Relaxed structures from a DFT study of these cases:
- tricarbonyl(2,3-dimethylbutadiene)ruthenium adsorbed on a full inhibitor layer of 3-hexyne (bound by hexyne → C6H9* + ½ H2; 3.2 per nm²) on bare Ru(0001)
- the reaction Ru(dmbd)(CO)3 → Ru(dmbd)(CO)2* + CO* (Ru(dmbd)(CO)3 = tricarbonyl(2,3-dimethylbutadiene)ruthenium) at a full inhibitor layer of 3-hexyne (bound by hexyne → C6H9* + ½ H2; 3.2 per nm²) on bare Ru(0001)
- the reaction Ru(dmbd)(CO)3 → C9H9O3Ru* + H* (by C-H scission; Ru(dmbd)(CO)3 = tricarbonyl(2,3-dimethylbutadiene)ruthenium) at a full inhibitor layer of 3-hexyne (bound by hexyne → C6H9* + ½ H2; 3.2 per nm²) on bare Ru(0001)
- tricarbonyl(2,3-dimethylbutadiene)ruthenium adsorbed on a full inhibitor layer of 3-hexyne (bound by hexyne → C6H9* + ½ H2; 3.2 per nm²), less one molecule per cell, on bare Ru(0001)
- the reaction Ru(dmbd)(CO)3 → C9H9O3Ru* + H* (by C-H scission; Ru(dmbd)(CO)3 = tricarbonyl(2,3-dimethylbutadiene)ruthenium) at a full inhibitor layer of 3-hexyne (bound by hexyne → C6H9* + ½ H2; 3.2 per nm²), less one molecule per cell, on bare Ru(0001)

They can include metastable forms and reference structures, such as a clean host or a free molecule. Learned potentials proposed many of the starting structures, and made any amorphous part.

A slab (C39H55O3Ru101), relaxed in r2SCAN+rVV10 with the first 50 atoms held:
198
Lattice="13.485 0 0 -6.7425 11.6784 0 0 0 30" pbc="T T F"
Ru 0 1.557 6
Ru 2.697 1.557 6
Ru 5.394 1.557 6
Ru 8.091 1.557 6
Ru 10.788 1.557 6
Ru -1.349 3.893 6
Ru 1.348 3.893 6
Ru 4.045 3.893 6
Ru 6.742 3.893 6
Ru 9.439 3.893 6
Ru -2.697 6.229 6
Ru 0 6.229 6
Ru 2.697 6.229 6
Ru 5.394 6.229 6
Ru 8.091 6.229 6
Ru -4.046 8.564 6
Ru -1.349 8.564 6
Ru 1.348 8.564 6
Ru 4.045 8.564 6
Ru 6.742 8.564 6
Ru -5.394 10.9 6
Ru -2.697 10.9 6
Ru 0 10.9 6
Ru 2.697 10.9 6
Ru 5.394 10.9 6
Ru 1.348 0.779 8.126
Ru 4.045 0.779 8.126
Ru 6.742 0.779 8.126
Ru 9.439 0.779 8.126
Ru 12.136 0.779 8.126
Ru 0 3.114 8.126
Ru 2.697 3.114 8.126
Ru 5.394 3.114 8.126
Ru 8.091 3.114 8.126
Ru 10.788 3.114 8.126
Ru -1.349 5.45 8.126
Ru 1.348 5.45 8.126
Ru 4.045 5.45 8.126
Ru 6.742 5.45 8.126
Ru 9.439 5.45 8.126
Ru -2.697 7.786 8.126
Ru 0 7.786 8.126
Ru 2.697 7.786 8.126
Ru 5.394 7.786 8.126
Ru 8.091 7.786 8.126
Ru -4.046 10.121 8.126
Ru -1.349 10.121 8.126
Ru 1.348 10.121 8.126
Ru 4.045 10.121 8.126
Ru 6.742 10.121 8.126
Ru -0.011 1.552 10.24
Ru 10.792 1.558 10.231
Ru -1.356 3.887 10.24
Ru 1.337 3.901 10.202
Ru 4.043 3.877 10.219
Ru 9.436 3.907 10.237
Ru 0 6.24 10.246
Ru 2.702 6.208 10.23
Ru -4.047 8.559 10.211
Ru -1.34 8.573 10.231
Ru 1.355 8.572 10.237
Ru 4.037 8.56 10.235
Ru -5.387 10.883 10.248
Ru -2.698 10.898 10.247
Ru 0.013 10.911 10.244
Ru 5.394 10.893 10.246
Ru 2.699 1.569 10.252
Ru 5.409 1.577 10.26
Ru 8.096 1.561 10.254
Ru 6.736 3.877 10.254
Ru -2.695 6.243 10.262
Ru 5.388 6.209 10.268
Ru 8.096 6.234 10.265
Ru 6.739 8.571 10.253
Ru 2.699 10.916 10.25
Ru 1.362 0.756 12.272
Ru 4.007 0.752 12.283
Ru 2.696 3.065 12.316
Ru 10.744 3.204 12.349
Ru 1.321 5.443 12.265
Ru -1.312 5.468 12.288
Ru 6.746 5.482 12.303
Ru 2.652 7.722 12.339
Ru -2.63 7.762 12.34
Ru -0.007 7.78 12.342
Ru 5.433 7.775 12.288
Ru -1.342 10.128 12.266
Ru 6.725 10.15 12.288
Ru 6.787 0.735 12.397
Ru 12.164 0.72 12.372
Ru 9.473 0.815 12.353
Ru 0.027 3.138 12.38
Ru 8.087 3.143 12.351
Ru 4.025 5.505 12.373
Ru 9.479 5.512 12.359
Ru 8 7.751 12.383
Ru -4.03 10.143 12.352
Ru 1.316 10.146 12.354
Ru 4.063 10.099 12.4
Ru 5.417 3.1 12.702
C 10.907 1.684 13.84
C -1.323 2.324 13.782
C -4.125 8.509 13.782
C 2.666 9.147 13.814
C -3.941 7.111 13.926
C 1.335 8.662 13.9
C 4.138 4.139 13.982
C 6.515 2.048 14.093
C 3.624 2.857 14.083
C 7.128 3.293 14.144
C -0.313 2.99 14.538
C 3.751 9.717 14.546
C -4.083 9.774 14.478
H 5.34 0.364 14.592
C 6.349 0.772 14.634
C 4.094 5.427 14.564
H 7.273 10.069 14.64
H 5.076 8.003 14.713
H -1.256 4.921 14.774
H 5.034 5.888 14.849
H -1.373 8.138 14.86
H 9.494 0.639 15.038
H 0.425 2.336 14.999
H 7.406 5.233 14.995
H 1.987 5.446 14.957
H -3.145 9.979 14.993
H -0.903 9.816 15.087
H 3.501 10.629 15.075
H 3.443 1.014 15.168
C 10.296 1.363 15.178
H 9.54 5.412 15.23
C -5.294 10.309 15.196
C 7.093 4.235 15.322
C -3.74 6.482 15.29
C 0.731 8.398 15.276
C 4.72 8.853 15.311
H -5.252 11.399 15.296
C 3.362 2.092 15.351
C -0.679 4.197 15.364
C 2.917 5.794 15.421
C -0.727 8.798 15.444
H 9.805 2.27 15.537
H -2.671 6.556 15.521
H 2.851 6.873 15.537
H 0.815 7.329 15.486
H 1.023 11.04 15.486
H 2.301 2.259 15.575
H 6.055 4.331 15.644
H 5.597 9.426 15.614
H 0.209 4.702 15.748
H 11.968 0.113 15.752
C 7.172 0.23 15.778
H 1.35 8.913 16.023
C 11.302 0.852 16.206
H 7.853 0.984 16.167
H -1.3 3.918 16.229
H 7.883 7.2 16.157
H 4.261 8.443 16.222
H -5.403 9.885 16.201
H 5.247 2.253 16.424
H 8.971 3.781 16.356
H 2.98 5.35 16.423
C 8.945 7.132 16.414
H -1.023 8.749 16.496
H 11.923 1.662 16.592
C 4.194 2.493 16.566
C 7.899 3.817 16.55
H -4.178 8.143 16.606
H -0.231 11.595 16.592
H 4.113 3.563 16.763
H 7.583 2.84 16.915
H 10.782 0.381 17.046
H 9.044 6.556 17.337
H 7.731 4.538 17.353
O -2.778 10.701 17.404
H 3.845 1.964 17.456
H 6.219 10.757 17.726
O 0.78 2.413 17.882
C -3.622 11.045 18.099
C 1.157 1.479 18.431
H 7.166 9.353 18.388
C 6.821 10.369 18.541
H 11.735 0.529 19.185
Ru -4.992 11.574 19.321
H -5.049 8.88 19.828
C 6.477 10.826 19.861
C 5.255 11.663 20.091
H 4.409 11.013 20.338
C 2.853 0.872 20.539
C -4.944 9.716 20.509
H 12.116 0.701 20.902
C 7.389 10.48 20.901
O 3.507 1.429 21.298
H -4.177 9.58 21.263
C -6.274 10.928 22.321
H 0.012 0.235 22.403
H -5.314 10.949 22.836
H 6.57 10.217 22.851

A slab (C39H55O3Ru101), relaxed in r2SCAN+rVV10 with the first 50 atoms held:
198
Lattice="13.485 0 0 -6.7425 11.6784 0 0 0 30" pbc="T T F"
Ru 0 1.557 6
Ru 2.697 1.557 6
Ru 5.394 1.557 6
Ru 8.091 1.557 6
Ru 10.788 1.557 6
Ru -1.349 3.893 6
Ru 1.348 3.893 6
Ru 4.045 3.893 6
Ru 6.742 3.893 6
Ru 9.439 3.893 6
Ru -2.697 6.229 6
Ru 0 6.229 6
Ru 2.697 6.229 6
Ru 5.394 6.229 6
Ru 8.091 6.229 6
Ru -4.046 8.564 6
Ru -1.349 8.564 6
Ru 1.348 8.564 6
Ru 4.045 8.564 6
Ru 6.742 8.564 6
Ru -5.394 10.9 6
Ru -2.697 10.9 6
Ru 0 10.9 6
Ru 2.697 10.9 6
Ru 5.394 10.9 6
Ru 1.348 0.779 8.126
Ru 4.045 0.779 8.126
Ru 6.742 0.779 8.126
Ru 9.439 0.779 8.126
Ru 12.136 0.779 8.126
Ru 0 3.114 8.126
Ru 2.697 3.114 8.126
Ru 5.394 3.114 8.126
Ru 8.091 3.114 8.126
Ru 10.788 3.114 8.126
Ru -1.349 5.45 8.126
Ru 1.348 5.45 8.126
Ru 4.045 5.45 8.126
Ru 6.742 5.45 8.126
Ru 9.439 5.45 8.126
Ru -2.697 7.786 8.126
Ru 0 7.786 8.126
Ru 2.697 7.786 8.126
Ru 5.394 7.786 8.126
Ru 8.091 7.786 8.126
Ru -4.046 10.121 8.126
Ru -1.349 10.121 8.126
Ru 1.348 10.121 8.126
Ru 4.045 10.121 8.126
Ru 6.742 10.121 8.126
Ru -0.01 1.551 10.239
Ru 10.791 1.559 10.233
Ru -1.353 3.889 10.237
Ru 1.341 3.902 10.203
Ru 4.044 3.877 10.226
Ru 9.438 3.906 10.233
Ru 0.001 6.24 10.247
Ru 2.7 6.209 10.236
Ru -4.045 8.558 10.212
Ru -1.339 8.571 10.234
Ru 1.357 8.569 10.238
Ru 4.039 8.56 10.235
Ru -2.7 10.898 10.245
Ru 0.011 10.907 10.235
Ru 2.698 10.918 10.249
Ru 5.396 10.894 10.244
Ru 2.702 1.569 10.253
Ru 5.407 1.574 10.254
Ru 8.094 1.559 10.25
Ru 6.73 3.878 10.254
Ru -2.694 6.243 10.262
Ru 5.385 6.209 10.269
Ru 8.097 6.235 10.266
Ru 6.741 8.572 10.253
Ru -5.388 10.883 10.25
Ru 4.008 0.749 12.279
Ru 1.365 0.757 12.272
Ru 2.691 3.074 12.326
Ru 8.073 3.132 12.333
Ru 10.744 3.197 12.343
Ru 1.324 5.443 12.268
Ru -1.31 5.468 12.287
Ru 6.75 5.483 12.299
Ru 2.661 7.724 12.346
Ru -2.623 7.758 12.345
Ru -0.002 7.779 12.349
Ru 5.436 7.776 12.287
Ru -1.343 10.126 12.263
Ru 1.311 10.143 12.349
Ru 6.726 10.152 12.289
Ru 6.783 0.731 12.388
Ru 12.146 0.729 12.381
Ru 9.475 0.824 12.353
Ru 0.03 3.14 12.367
Ru 4.039 5.508 12.386
Ru 9.476 5.512 12.362
Ru 8.003 7.75 12.382
Ru -4.03 10.142 12.355
Ru 4.06 10.109 12.391
Ru 5.412 3.113 12.719
C -1.306 2.296 13.789
C -4.107 8.502 13.778
C 2.656 9.187 13.807
C 10.892 1.728 13.873
C -3.946 7.1 13.922
C 1.344 8.651 13.901
C 4.218 4.191 14.038
C 6.472 1.985 14.082
C 3.571 2.966 14.118
C 7.129 3.203 14.138
C -0.284 2.979 14.514
C -4.081 9.762 14.483
C 3.72 9.798 14.538
H 5.322 0.272 14.582
C 6.312 0.721 14.645
C 4.275 5.485 14.589
H 7.272 9.978 14.632
H -1.418 4.78 14.835
H 5.26 5.905 14.781
H 5.053 8.106 14.797
H 0.485 2.338 14.942
H -1.335 8.084 14.888
H -3.15 9.984 15.005
H 3.446 10.73 15.021
H 9.447 0.807 15.145
H 2.802 1.223 15.055
H 7.272 5.104 15.096
H -0.895 9.767 15.121
C 10.295 1.482 15.239
H 9.617 5.391 15.211
C -5.311 10.267 15.189
C 3.381 2.108 15.339
C -0.632 4.196 15.332
H 2.247 5.465 15.274
C 9.714 6.475 15.292
C 0.766 8.383 15.288
C 4.704 8.991 15.343
H -5.316 11.358 15.275
C 7.33 4.044 15.364
H 3.042 7.033 15.413
H 0.23 4.853 15.465
C 3.19 5.962 15.512
H 0.885 7.318 15.503
C -0.698 8.752 15.472
H 1.058 11.073 15.52
H 9.875 2.434 15.587
H -2.734 6.653 15.6
H 5.58 9.589 15.587
H 4.353 1.734 15.673
H 8.373 3.894 15.67
H 11.893 0.14 15.821
C 7.148 0.224 15.799
H 7.746 7.101 15.979
H 1.382 8.92 16.022
H 7.77 1.024 16.201
H -5.41 9.857 16.201
C 11.298 0.945 16.259
H 1.776 3.28 16.26
H -1.001 3.923 16.332
H 5.378 3.923 16.299
H 4.266 8.649 16.292
C 8.769 7.026 16.359
C 2.72 2.807 16.527
H -0.985 8.691 16.527
H 11.988 1.721 16.587
C 6.421 3.744 16.551
H 3.436 5.754 16.561
H -0.249 11.549 16.602
H -4.404 8.025 16.668
H 6.515 2.706 16.876
H 3.369 3.575 16.947
H 10.778 0.556 17.14
H 8.765 6.38 17.24
H 2.522 2.075 17.312
H 6.681 4.386 17.396
O -3.042 11.019 17.461
H 5.978 10.438 17.737
H 7.071 9.013 18.018
C -3.907 11.046 18.212
C 6.63 9.915 18.427
O 0.072 2.024 18.853
C 0.61 1.043 19.103
H 8.418 8.322 19.29
Ru -5.309 11.046 19.518
H 4.611 11.287 19.495
C 6.262 9.968 19.816
C -5.04 8.956 20.168
C 4.959 10.574 20.243
H 4.201 9.789 20.322
C 7.224 9.459 20.736
H -4.251 8.708 20.868
C 2.448 0.088 20.967
H 5.016 11.082 21.204
O 3.046 0.486 21.86
C 7.02 9.487 22.221
H 6.471 8.592 22.531
H 6.456 10.356 22.557
H 7.979 9.476 22.739

A slab (C39H55O3Ru101), relaxed in r2SCAN+rVV10 with the first 50 atoms held:
198
Lattice="13.485 0 0 -6.7425 11.6784 0 0 0 30" pbc="T T F"
Ru 0 1.557 6
Ru 2.697 1.557 6
Ru 5.394 1.557 6
Ru 8.091 1.557 6
Ru 10.788 1.557 6
Ru -1.349 3.893 6
Ru 1.348 3.893 6
Ru 4.045 3.893 6
Ru 6.742 3.893 6
Ru 9.439 3.893 6
Ru -2.697 6.229 6
Ru 0 6.229 6
Ru 2.697 6.229 6
Ru 5.394 6.229 6
Ru 8.091 6.229 6
Ru -4.046 8.564 6
Ru -1.349 8.564 6
Ru 1.348 8.564 6
Ru 4.045 8.564 6
Ru 6.742 8.564 6
Ru -5.394 10.9 6
Ru -2.697 10.9 6
Ru 0 10.9 6
Ru 2.697 10.9 6
Ru 5.394 10.9 6
Ru 1.348 0.779 8.126
Ru 4.045 0.779 8.126
Ru 6.742 0.779 8.126
Ru 9.439 0.779 8.126
Ru 12.136 0.779 8.126
Ru 0 3.114 8.126
Ru 2.697 3.114 8.126
Ru 5.394 3.114 8.126
Ru 8.091 3.114 8.126
Ru 10.788 3.114 8.126
Ru -1.349 5.45 8.126
Ru 1.348 5.45 8.126
Ru 4.045 5.45 8.126
Ru 6.742 5.45 8.126
Ru 9.439 5.45 8.126
Ru -2.697 7.786 8.126
Ru 0 7.786 8.126
Ru 2.697 7.786 8.126
Ru 5.394 7.786 8.126
Ru 8.091 7.786 8.126
Ru -4.046 10.121 8.126
Ru -1.349 10.121 8.126
Ru 1.348 10.121 8.126
Ru 4.045 10.121 8.126
Ru 6.742 10.121 8.126
Ru -0.005 1.549 10.234
Ru 8.089 1.553 10.242
Ru 10.776 1.565 10.207
Ru -1.349 3.891 10.22
Ru 1.341 3.901 10.193
Ru 4.047 3.882 10.224
Ru 9.433 3.914 10.21
Ru 0.002 6.239 10.243
Ru 2.708 6.205 10.242
Ru -4.05 8.563 10.215
Ru -1.329 8.575 10.231
Ru 1.358 8.565 10.233
Ru 4.048 8.56 10.243
Ru 6.75 8.569 10.238
Ru -5.395 10.878 10.25
Ru 0.009 10.906 10.24
Ru 2.707 1.568 10.256
Ru 5.41 1.571 10.258
Ru 6.73 3.88 10.251
Ru -2.689 6.232 10.252
Ru 5.383 6.204 10.277
Ru 8.104 6.239 10.276
Ru -2.703 10.891 10.257
Ru 2.699 10.921 10.258
Ru 5.402 10.902 10.264
Ru 4.014 0.744 12.283
Ru 1.391 0.763 12.283
Ru 9.47 0.826 12.341
Ru 2.697 3.081 12.305
Ru 8.085 3.124 12.303
Ru 10.742 3.174 12.321
Ru 1.342 5.432 12.259
Ru -1.303 5.466 12.278
Ru 6.754 5.487 12.299
Ru 2.675 7.713 12.335
Ru -2.585 7.751 12.319
Ru 0.01 7.779 12.347
Ru 5.446 7.782 12.293
Ru -1.336 10.13 12.266
Ru 6.781 0.725 12.4
Ru 0.041 3.134 12.353
Ru 4.048 5.493 12.413
Ru 9.469 5.525 12.356
Ru 8.028 7.759 12.391
Ru -4.025 10.134 12.399
Ru 1.318 10.133 12.351
Ru 4.044 10.081 12.4
Ru 6.73 10.161 12.383
Ru 12.12 0.789 12.458
Ru 5.435 3.097 12.712
C -1.407 2.522 13.817
C -3.946 8.445 13.778
C 2.639 9.197 13.807
C 10.875 1.806 13.926
C -3.889 7.032 13.902
C 1.361 8.592 13.9
C 6.225 11.361 13.926
C 6.505 2.001 14.108
C 3.585 2.902 14.076
C 7.179 3.206 14.114
C 4.25 4.119 14.051
C -0.297 3.117 14.492
C -3.794 9.66 14.533
C 3.735 9.722 14.54
H 5.335 0.324 14.645
C 6.338 0.742 14.679
H -1.19 5.076 14.681
C 4.324 5.382 14.651
H 4.928 7.928 14.726
H 5.312 5.815 14.787
H 3.41 0.951 14.93
H 7.458 5.149 14.915
H -1.275 8.086 14.898
H -2.777 9.876 14.852
H 0.327 2.405 15.028
H 3.561 10.678 15.024
H 9.136 1.679 15.114
H 0.52 5.014 15.103
H 9.89 5.315 15.138
O 6.21 11.515 15.108
C 3.241 1.997 15.224
C -0.417 4.459 15.164
C -3.603 6.399 15.248
H -0.773 9.736 15.225
C 10.211 1.579 15.26
H 2.152 2.061 15.325
C 7.523 4.11 15.258
C 0.829 8.298 15.299
C 4.675 8.83 15.298
H 7.697 9.613 15.338
H 8.592 3.948 15.425
H -2.578 6.672 15.52
H 2.981 6.82 15.531
H 0.929 7.225 15.482
C -0.617 8.697 15.52
H 5.594 9.363 15.533
C -4.834 10.101 15.52
H -4.99 11.173 15.497
H 1.192 11.164 15.47
H 10.389 0.549 15.575
H 2.42 5.146 15.604
C 3.297 5.79 15.669
C 7.193 0.213 15.809
H 7.903 6.845 16.029
H 1.473 8.807 16.028
H 10.613 3.542 16.113
H -0.688 4.364 16.224
H 4.223 8.5 16.243
H 7.729 1.019 16.31
C 10.678 2.488 16.391
C 8.942 6.827 16.364
H 4.957 2.074 16.539
H 5.742 4.193 16.5
C 3.891 2.283 16.565
C 6.797 3.945 16.584
H -0.904 8.588 16.57
H -4.485 9.815 16.555
H -0.181 11.407 16.556
H 11.711 2.272 16.663
H 3.704 5.705 16.685
H -4.297 7.825 16.722
H 3.747 3.324 16.857
H 6.876 2.925 16.962
H 9.021 6.141 17.211
H 3.446 1.658 17.336
H 10.051 2.331 17.273
H 7.244 4.606 17.329
H 6.196 8.382 17.438
O 0.697 1.673 17.519
C 1.14 0.644 17.801
H 7.019 7.058 18.267
H 4.979 10.216 18.329
C 6.473 7.986 18.416
Ru -4.975 10.673 18.421
C -3.142 11.082 18.593
O -2.044 11.328 18.848
H 5.544 7.755 18.943
H -4.382 7.833 19.068
C 7.284 8.962 19.221
H 11.951 0.005 19.283
C 5.314 10.598 19.295
C -4.821 8.725 19.499
C 6.731 10.212 19.601
H 4.635 10.21 20.062
C -5.832 11.095 20.294
H 0.564 0.43 20.474
H -4.395 9.011 20.453
H -5.233 10.703 21.111

A slab (C39H55O3Ru101), relaxed in r2SCAN+rVV10 with the first 50 atoms held:
198
Lattice="13.485 0 0 -6.7425 11.6784 0 0 0 30" pbc="T T F"
Ru 0 1.557 6
Ru 2.697 1.557 6
Ru 5.394 1.557 6
Ru 8.091 1.557 6
Ru 10.788 1.557 6
Ru -1.349 3.893 6
Ru 1.348 3.893 6
Ru 4.045 3.893 6
Ru 6.742 3.893 6
Ru 9.439 3.893 6
Ru -2.697 6.229 6
Ru 0 6.229 6
Ru 2.697 6.229 6
Ru 5.394 6.229 6
Ru 8.091 6.229 6
Ru -4.046 8.564 6
Ru -1.349 8.564 6
Ru 1.348 8.564 6
Ru 4.045 8.564 6
Ru 6.742 8.564 6
Ru -5.394 10.9 6
Ru -2.697 10.9 6
Ru 0 10.9 6
Ru 2.697 10.9 6
Ru 5.394 10.9 6
Ru 1.348 0.779 8.126
Ru 4.045 0.779 8.126
Ru 6.742 0.779 8.126
Ru 9.439 0.779 8.126
Ru 12.136 0.779 8.126
Ru 0 3.114 8.126
Ru 2.697 3.114 8.126
Ru 5.394 3.114 8.126
Ru 8.091 3.114 8.126
Ru 10.788 3.114 8.126
Ru -1.349 5.45 8.126
Ru 1.348 5.45 8.126
Ru 4.045 5.45 8.126
Ru 6.742 5.45 8.126
Ru 9.439 5.45 8.126
Ru -2.697 7.786 8.126
Ru 0 7.786 8.126
Ru 2.697 7.786 8.126
Ru 5.394 7.786 8.126
Ru 8.091 7.786 8.126
Ru -4.046 10.121 8.126
Ru -1.349 10.121 8.126
Ru 1.348 10.121 8.126
Ru 4.045 10.121 8.126
Ru 6.742 10.121 8.126
Ru -0.003 1.55 10.234
Ru 8.093 1.561 10.245
Ru 10.776 1.566 10.207
Ru -1.35 3.89 10.222
Ru 1.345 3.899 10.198
Ru 4.046 3.879 10.229
Ru 9.431 3.914 10.215
Ru 0.001 6.238 10.244
Ru 2.706 6.205 10.241
Ru -4.049 8.562 10.214
Ru -1.331 8.571 10.236
Ru 1.358 8.564 10.234
Ru 4.049 8.561 10.239
Ru 6.748 8.569 10.229
Ru 0.011 10.9 10.232
Ru 2.706 1.569 10.257
Ru 5.41 1.571 10.25
Ru 6.73 3.878 10.258
Ru -2.69 6.231 10.251
Ru 5.385 6.205 10.273
Ru 8.103 6.242 10.276
Ru -5.396 10.879 10.251
Ru -2.705 10.892 10.254
Ru 2.698 10.922 10.256
Ru 5.4 10.902 10.262
Ru 4.016 0.748 12.276
Ru 1.394 0.764 12.291
Ru 9.475 0.827 12.345
Ru 0.039 3.141 12.35
Ru 2.689 3.079 12.331
Ru 8.079 3.13 12.33
Ru 10.74 3.17 12.323
Ru 1.341 5.435 12.26
Ru -1.306 5.466 12.279
Ru 6.757 5.487 12.297
Ru -2.584 7.746 12.326
Ru 2.684 7.718 12.332
Ru 0.015 7.779 12.348
Ru 5.452 7.785 12.289
Ru -1.336 10.128 12.262
Ru 6.785 0.72 12.376
Ru 4.055 5.504 12.401
Ru 9.457 5.521 12.355
Ru 8.036 7.764 12.386
Ru -4.021 10.136 12.389
Ru 1.32 10.127 12.352
Ru 4.043 10.088 12.393
Ru 6.735 10.162 12.377
Ru 12.126 0.786 12.453
Ru 5.426 3.095 12.716
C -1.408 2.519 13.813
C -3.915 8.468 13.778
C 2.655 9.192 13.811
C 10.88 1.793 13.928
C -3.951 7.056 13.896
C 1.38 8.579 13.904
C 6.332 11.419 13.907
C 4.271 4.169 14.048
C 6.471 1.924 14.081
C 3.567 2.973 14.118
C 7.138 3.135 14.141
C -0.302 3.125 14.485
C -3.748 9.685 14.523
C 3.739 9.758 14.537
H 5.299 0.219 14.566
C 6.298 0.65 14.624
C 4.378 5.447 14.617
H -1.221 5.073 14.677
H 5.379 5.856 14.747
H -1.19 7.825 14.847
H 5 8.014 14.76
H -2.715 9.895 14.799
H 2.741 1.231 14.989
H 0.351 2.418 14.995
H 3.519 10.71 15.007
H 9.164 1.537 15.142
H 0.493 5.034 15.095
H 7.28 5.016 15.125
H 9.636 5.294 15.096
O 6.357 11.596 15.086
C -0.438 4.466 15.159
C 9.7 6.374 15.237
C 10.245 1.557 15.277
C 3.343 2.086 15.313
C 0.883 8.214 15.298
C 4.725 8.924 15.307
C 7.345 3.954 15.38
H 7.773 9.677 15.382
H 1.122 11.023 15.384
H 2.431 5.377 15.497
H 3.181 6.973 15.541
H 1.123 7.161 15.455
H -0.882 9.451 15.454
H 5.631 9.494 15.501
H 10.542 0.568 15.632
H 4.301 1.675 15.647
C 3.372 5.909 15.629
H -2.768 6.571 15.593
C -0.596 8.404 15.56
C -4.731 10.106 15.575
H -4.852 11.187 15.623
C 7.151 0.091 15.739
H 8.388 3.799 15.678
H 7.731 7.097 15.866
H 10.522 3.59 16.012
H 1.467 8.78 16.036
H 7.718 0.877 16.238
H 1.766 3.281 16.244
H -0.708 4.378 16.22
H 5.395 3.804 16.32
C 8.699 6.821 16.297
H 4.311 8.619 16.277
C 10.628 2.561 16.36
C 2.679 2.755 16.518
H -0.227 11.294 16.49
C 6.441 3.63 16.564
H -0.843 8.084 16.575
H -4.395 9.781 16.566
H 11.663 2.418 16.67
H 3.728 5.72 16.65
H -4.427 7.764 16.774
H 6.544 2.589 16.875
H 3.345 3.472 16.997
H 8.537 6.036 17.035
H 9.99 2.427 17.237
H 2.422 1.991 17.255
H 6.698 4.259 17.42
H 6.53 8.966 17.731
H 6.143 7.245 17.884
O -2.034 10.066 18.07
C -2.714 9.153 18.263
C 6.348 8.16 18.443
H -6.044 10.641 18.636
Ru -3.873 7.771 18.762
C -2.559 6.416 18.913
H 5.441 8.413 19
O -1.752 5.619 19.114
H 7.448 5.821 19.198
C 7.488 7.957 19.398
C -5.583 10.49 19.612
C 7.949 6.639 19.705
H -4.689 11.113 19.666
C 8.249 9.056 19.881
H 7.202 10.858 20.369
C -4.057 8.682 20.65
H 8.294 6.395 20.702
H -3.379 9.491 20.904
H -4.144 7.943 21.441
